Relaxed crystal structures

GdAg12Cd12Ga11Te36 (Cm), relaxed in r2SCAN+rVV10:
{"group": "Cm", "cell": {"a": 12.759, "b": 26.901, "c": 14.766, "beta": 115.21}, "sites": [["Gd", "2a", 0.3582, 0, 0.6254], ["Ag", "2a", -0.0007, 0, -0.0101], ["Ag", "2a", 0.4903, 0, -0.0108], ["Ag", "4b", 0.0104, 0.1656, 0.0042], ["Ag", "4b", -0.0026, 0.3333, -0.002], ["Ag", "4b", 0.0001, 0.0851, 0.5], ["Ag", "4b", 0.0034, 0.2524, 0.497], ["Ag", "4b", -0.0066, 0.4178, 0.5036], ["Cd", "2a", 0.1476, 0, 0.315], ["Cd", "2a", 0.6589, 0, 0.3268], ["Cd", "4b", 0.1626, 0.1664, 0.3269], ["Cd", "4b", 0.1624, 0.3329, 0.3264], ["Cd", "4b", 0.1726, 0.0803, 0.8254], ["Cd", "4b", 0.1586, 0.251, 0.8276], ["Cd", "4b", 0.176, 0.4119, 0.839], ["Ga", "2a", 0.8178, 0, 0.6587], ["Ga", "4b", 0.3182, 0.1765, 0.6595], ["Ga", "4b", 0.3207, 0.3371, 0.6589], ["Ga", "4b", 0.3213, 0.0828, 0.1595], ["Ga", "4b", 0.322, 0.2506, 0.1596], ["Ga", "4b", 0.3179, 0.4168, 0.1596], ["Te", "2a", 0.4418, 0, 0.1567], ["Te", "2a", 0.9324, 0, 0.1477], ["Te", "4b", 0.441, 0.1668, 0.1599], ["Te", "4b", 0.4416, 0.3343, 0.1594], ["Te", "4b", 0.4587, 0.102, 0.6711], ["Te", "4b", 0.4418, 0.2558, 0.6564], ["Te", "4b", 0.4436, 0.4191, 0.6617], ["Te", "2a", 0.115, 0, 0.4895], ["Te", "2a", 0.6206, 0, 0.5018], ["Te", "4b", 0.1263, 0.1679, 0.501], ["Te", "4b", 0.1267, 0.3362, 0.5004], ["Te", "4b", 0.1305, 0.0825, -0.0021], ["Te", "4b", 0.127, 0.251, 0.0033], ["Te", "4b", 0.1232, 0.4168, 0.0029], ["Te", "2a", 0.2999, 0, 0.805], ["Te", "2a", 0.7864, 0, 0.8221], ["Te", "4b", 0.2919, 0.1685, 0.8245], ["Te", "4b", 0.3046, 0.3304, 0.8291], ["Te", "4b", 0.2914, 0.0818, 0.3243], ["Te", "4b", 0.295, 0.2497, 0.3251], ["Te", "4b", 0.2933, 0.4169, 0.326]]}

Ag12Cd12ScGa11Te36 (Cm), no spin, relaxed in r2SCAN+rVV10:
{"group": "Cm", "cell": {"a": 12.833, "b": 26.724, "c": 14.828, "beta": 115.66}, "sites": [["Sc", "2a", 0.3357, 0, 0.6572], ["Ag", "2a", -0.0009, 0, -0.0047], ["Ag", "2a", 0.4976, 0, -0.0004], ["Ag", "4b", 0.0033, 0.1674, 0.0027], ["Ag", "4b", -0.0009, 0.3337, -0.0005], ["Ag", "4b", -0.0001, 0.0835, 0.4991], ["Ag", "4b", 0.0001, 0.2506, 0.4986], ["Ag", "4b", 0.0001, 0.4162, 0.4988], ["Cd", "2a", 0.1558, 0, 0.3217], ["Cd", "2a", 0.6618, 0, 0.3283], ["Cd", "4b", 0.1618, 0.1664, 0.3275], ["Cd", "4b", 0.1624, 0.3331, 0.3262], ["Cd", "4b", 0.1629, 0.0838, 0.8291], ["Cd", "4b", 0.1618, 0.2506, 0.8279], ["Cd", "4b", 0.1665, 0.4145, 0.8301], ["Ga", "2a", 0.8195, 0, 0.6592], ["Ga", "4b", 0.3193, 0.1715, 0.6591], ["Ga", "4b", 0.3207, 0.3349, 0.6588], ["Ga", "4b", 0.3202, 0.0832, 0.1602], ["Ga", "4b", 0.3206, 0.25, 0.1595], ["Ga", "4b", 0.3186, 0.4168, 0.1585], ["Te", "2a", 0.4414, 0, 0.1604], ["Te", "2a", 0.9375, 0, 0.1541], ["Te", "4b", 0.441, 0.1665, 0.1593], ["Te", "4b", 0.4409, 0.3336, 0.1597], ["Te", "4b", 0.4475, 0.0921, 0.6614], ["Te", "4b", 0.4423, 0.2525, 0.6586], ["Te", "4b", 0.4424, 0.4176, 0.6596], ["Te", "2a", 0.1252, 0, 0.497], ["Te", "2a", 0.6251, 0, 0.5012], ["Te", "4b", 0.1258, 0.167, 0.5007], ["Te", "4b", 0.1277, 0.3334, 0.4998], ["Te", "4b", 0.1264, 0.0836, 0.0017], ["Te", "4b", 0.1268, 0.2508, 0.0013], ["Te", "4b", 0.1249, 0.4169, 0.0003], ["Te", "2a", 0.2923, 0, 0.8244], ["Te", "2a", 0.7912, 0, 0.8232], ["Te", "4b", 0.2939, 0.1675, 0.8245], ["Te", "4b", 0.2992, 0.3324, 0.8261], ["Te", "4b", 0.2934, 0.0828, 0.3249], ["Te", "4b", 0.2943, 0.2496, 0.3243], ["Te", "4b", 0.2941, 0.4168, 0.3243]]}

GdAg12Cd11ZnGa11Te36 (Cm), relaxed in r2SCAN+rVV10:
{"group": "Cm", "cell": {"a": 12.902, "b": 26.592, "c": 14.835, "beta": 115.7}, "sites": [["Gd", "2a", 0.1548, 0, 0.3209], ["Zn", "2a", 0.3252, 0, 0.6662], ["Ag", "2a", 0.0031, 0, 0.0016], ["Ag", "2a", 0.4997, 0, -0.0006], ["Ag", "4b", 0.0001, 0.1674, 0.0008], ["Ag", "4b", -0.0054, 0.3319, -0.0057], ["Ag", "4b", -0.0034, 0.0823, 0.4965], ["Ag", "4b", -0.0001, 0.2492, 0.4995], ["Ag", "4b", 0.0066, 0.4155, 0.5078], ["Cd", "2a", 0.6616, 0, 0.3298], ["Cd", "4b", 0.1595, 0.1674, 0.3283], ["Cd", "4b", 0.161, 0.3324, 0.3276], ["Cd", "4b", 0.1623, 0.0818, 0.828], ["Cd", "4b", 0.161, 0.251, 0.825], ["Cd", "4b", 0.1602, 0.4161, 0.8234], ["Ga", "2a", 0.8211, 0, 0.6606], ["Ga", "4b", 0.322, 0.1661, 0.6593], ["Ga", "4b", 0.322, 0.3335, 0.6596], ["Ga", "4b", 0.3231, 0.084, 0.1566], ["Ga", "4b", 0.3186, 0.2494, 0.1582], ["Ga", "4b", 0.3093, 0.4136, 0.1548], ["Te", "2a", 0.9204, 0, 0.1473], ["Te", "2a", 0.4436, 0, 0.1602], ["Te", "4b", 0.4428, 0.1674, 0.1574], ["Te", "4b", 0.4399, 0.333, 0.1591], ["Te", "4b", 0.4405, 0.0839, 0.6606], ["Te", "4b", 0.4409, 0.25, 0.6585], ["Te", "4b", 0.442, 0.417, 0.6587], ["Te", "2a", 0.1307, 0, 0.5061], ["Te", "2a", 0.6268, 0, 0.5029], ["Te", "4b", 0.1264, 0.1657, 0.5017], ["Te", "4b", 0.1284, 0.3322, 0.5015], ["Te", "4b", 0.1268, 0.084, 0.0024], ["Te", "4b", 0.1268, 0.25, -0.0007], ["Te", "4b", 0.12, 0.4156, -0.0046], ["Te", "2a", 0.295, 0, 0.8276], ["Te", "2a", 0.7959, 0, 0.8262], ["Te", "4b", 0.2901, 0.1668, 0.8218], ["Te", "4b", 0.2969, 0.3335, 0.825], ["Te", "4b", 0.3037, 0.0864, 0.3261], ["Te", "4b", 0.2947, 0.2494, 0.3243], ["Te", "4b", 0.2912, 0.4162, 0.323]]}

AgCdGaTe3 (Cm), relaxed in HSEsol:
{"group": "Cm", "cell": {"a": 14.741, "b": 4.406, "c": 6.385, "beta": 115.69}, "sites": [["Ag", "2a", 0, 0, 0], ["Cd", "2a", 0.3281, 0, 0.3245], ["Ga", "2a", 0.6597, 0, 0.6408], ["Te", "2a", 0.16, 0, 0.8839], ["Te", "2a", 0.5011, 0, 0.2538], ["Te", "2a", 0.8251, 0, 0.5892]]}

EuAg12Cd11Ga12Te36 (Cm), relaxed in r2SCAN+rVV10:
{"group": "Cm", "cell": {"a": 12.903, "b": 26.591, "c": 14.887, "beta": 115.7}, "sites": [["Eu", "2a", 0.1488, 0, 0.339], ["Ag", "2a", 0.0043, 0, -0.0026], ["Ag", "2a", 0.5131, 0, 0.0095], ["Ag", "4b", -0.0013, 0.1664, 0.0005], ["Ag", "4b", -0.0071, 0.3303, -0.0055], ["Ag", "4b", -0.0054, 0.0878, 0.4971], ["Ag", "4b", -0.0012, 0.2495, 0.4992], ["Ag", "4b", 0.0025, 0.4164, 0.5042], ["Cd", "2a", 0.6621, 0, 0.3298], ["Cd", "4b", 0.1642, 0.1671, 0.324], ["Cd", "4b", 0.1603, 0.3338, 0.3286], ["Cd", "4b", 0.1602, 0.0824, 0.8266], ["Cd", "4b", 0.1595, 0.2503, 0.8266], ["Cd", "4b", 0.162, 0.4169, 0.8268], ["Ga", "2a", 0.3233, 0, 0.6742], ["Ga", "2a", 0.8201, 0, 0.6592], ["Ga", "4b", 0.3194, 0.1665, 0.6581], ["Ga", "4b", 0.3199, 0.3328, 0.6612], ["Ga", "4b", 0.3239, 0.0844, 0.1578], ["Ga", "4b", 0.3202, 0.2505, 0.1589], ["Ga", "4b", 0.3121, 0.4157, 0.154], ["Te", "2a", 0.9211, 0, 0.1423], ["Te", "2a", 0.4443, 0, 0.1615], ["Te", "4b", 0.4434, 0.168, 0.1578], ["Te", "4b", 0.4409, 0.3339, 0.1593], ["Te", "4b", 0.4402, 0.0825, 0.6609], ["Te", "4b", 0.4408, 0.2498, 0.6587], ["Te", "4b", 0.4399, 0.4157, 0.6595], ["Te", "2a", 0.1198, 0, 0.5331], ["Te", "2a", 0.6269, 0, 0.5021], ["Te", "4b", 0.1286, 0.1674, 0.4974], ["Te", "4b", 0.1272, 0.3329, 0.5027], ["Te", "4b", 0.1287, 0.0841, 0.0017], ["Te", "4b", 0.1273, 0.2491, 0.0007], ["Te", "4b", 0.1201, 0.4137, -0.0034], ["Te", "2a", 0.3029, 0, 0.8403], ["Te", "2a", 0.796, 0, 0.8248], ["Te", "4b", 0.2897, 0.1667, 0.8208], ["Te", "4b", 0.2945, 0.333, 0.8259], ["Te", "4b", 0.3035, 0.086, 0.3242], ["Te", "4b", 0.295, 0.2513, 0.3239], ["Te", "4b", 0.2929, 0.4168, 0.3223]]}

GdAg12Cd11Ga12AsTe35 (Cm), relaxed in r2SCAN+rVV10:
{"group": "Cm", "cell": {"a": 12.918, "b": 26.457, "c": 14.809, "beta": 115.85}, "sites": [["Gd", "2a", 0.1493, 0, 0.3135], ["As", "2a", 0.9269, 0, 0.1622], ["Ag", "2a", 0.0049, 0, 0.0322], ["Ag", "2a", 0.502, 0, -0.0002], ["Ag", "4b", 0.0015, 0.1645, 0.0021], ["Ag", "4b", -0.0021, 0.331, -0.0037], ["Ag", "4b", -0.0061, 0.0829, 0.4965], ["Ag", "4b", 0, 0.2481, 0.4997], ["Ag", "4b", 0.004, 0.4155, 0.5054], ["Cd", "2a", 0.6644, 0, 0.3342], ["Cd", "4b", 0.1576, 0.1679, 0.3232], ["Cd", "4b", 0.1612, 0.3333, 0.3272], ["Cd", "4b", 0.1594, 0.0833, 0.8279], ["Cd", "4b", 0.161, 0.2512, 0.8266], ["Cd", "4b", 0.1658, 0.4186, 0.8306], ["Ga", "2a", 0.3246, 0, 0.6651], ["Ga", "2a", 0.8218, 0, 0.6652], ["Ga", "4b", 0.3193, 0.1664, 0.6593], ["Ga", "4b", 0.3201, 0.3332, 0.66], ["Ga", "4b", 0.3248, 0.0843, 0.1559], ["Ga", "4b", 0.32, 0.2518, 0.1584], ["Ga", "4b", 0.3177, 0.4236, 0.1558], ["Te", "2a", 0.4466, 0, 0.1613], ["Te", "4b", 0.4429, 0.1685, 0.1573], ["Te", "4b", 0.4373, 0.3363, 0.1581], ["Te", "4b", 0.4436, 0.0832, 0.6626], ["Te", "4b", 0.4408, 0.2497, 0.6588], ["Te", "4b", 0.4407, 0.4167, 0.659], ["Te", "2a", 0.1298, 0, 0.5059], ["Te", "2a", 0.6276, 0, 0.5067], ["Te", "4b", 0.1271, 0.1649, 0.4994], ["Te", "4b", 0.1269, 0.3319, 0.5012], ["Te", "4b", 0.1271, 0.0805, 0.0031], ["Te", "4b", 0.1267, 0.2482, 0.0001], ["Te", "4b", 0.1231, 0.4153, -0.0006], ["Te", "2a", 0.2942, 0, 0.8274], ["Te", "2a", 0.8079, 0, 0.8362], ["Te", "4b", 0.2917, 0.1669, 0.8236], ["Te", "4b", 0.2961, 0.334, 0.8259], ["Te", "4b", 0.3026, 0.0863, 0.3242], ["Te", "4b", 0.295, 0.2501, 0.3243], ["Te", "4b", 0.2912, 0.4167, 0.3221]]}

Ag12Cd12Ga11CmTe36 (Cm), relaxed in r2SCAN+rVV10:
{"group": "Cm", "cell": {"a": 12.743, "b": 26.93, "c": 14.745, "beta": 115.12}, "sites": [["Cm", "2a", 0.362, 0, 0.6165], ["Ag", "2a", -0.0004, 0, -0.011], ["Ag", "2a", 0.4884, 0, -0.0135], ["Ag", "4b", 0.0115, 0.1651, 0.0041], ["Ag", "4b", -0.003, 0.3332, -0.0024], ["Ag", "4b", 0.0002, 0.0854, 0.5003], ["Ag", "4b", 0.0037, 0.2524, 0.4969], ["Ag", "4b", -0.0071, 0.4171, 0.5037], ["Cd", "2a", 0.1459, 0, 0.3142], ["Cd", "2a", 0.658, 0, 0.327], ["Cd", "4b", 0.1624, 0.1665, 0.3266], ["Cd", "4b", 0.1626, 0.3328, 0.326], ["Cd", "4b", 0.175, 0.0793, 0.8242], ["Cd", "4b", 0.1583, 0.2511, 0.8278], ["Cd", "4b", 0.1762, 0.4117, 0.8396], ["Ga", "2a", 0.8172, 0, 0.6587], ["Ga", "4b", 0.3182, 0.177, 0.6597], ["Ga", "4b", 0.321, 0.3374, 0.6593], ["Ga", "4b", 0.3215, 0.0826, 0.1592], ["Ga", "4b", 0.3221, 0.2507, 0.1596], ["Ga", "4b", 0.3175, 0.4169, 0.1597], ["Te", "2a", 0.4421, 0, 0.1558], ["Te", "2a", 0.9316, 0, 0.1466], ["Te", "4b", 0.4408, 0.1667, 0.16], ["Te", "4b", 0.4415, 0.3345, 0.1591], ["Te", "4b", 0.4594, 0.1031, 0.6719], ["Te", "4b", 0.4419, 0.2561, 0.6564], ["Te", "4b", 0.4436, 0.4193, 0.6621], ["Te", "2a", 0.1135, 0, 0.4889], ["Te", "2a", 0.6188, 0, 0.5023], ["Te", "4b", 0.1265, 0.168, 0.5011], ["Te", "4b", 0.1272, 0.3361, 0.5004], ["Te", "4b", 0.1315, 0.0822, -0.0032], ["Te", "4b", 0.1268, 0.2509, 0.0037], ["Te", "4b", 0.1226, 0.4168, 0.0032], ["Te", "2a", 0.3021, 0, 0.7999], ["Te", "2a", 0.7857, 0, 0.8222], ["Te", "4b", 0.2913, 0.1686, 0.8245], ["Te", "4b", 0.305, 0.3303, 0.8296], ["Te", "4b", 0.2908, 0.0817, 0.3242], ["Te", "4b", 0.2952, 0.2496, 0.3252], ["Te", "4b", 0.2931, 0.417, 0.3265]]}
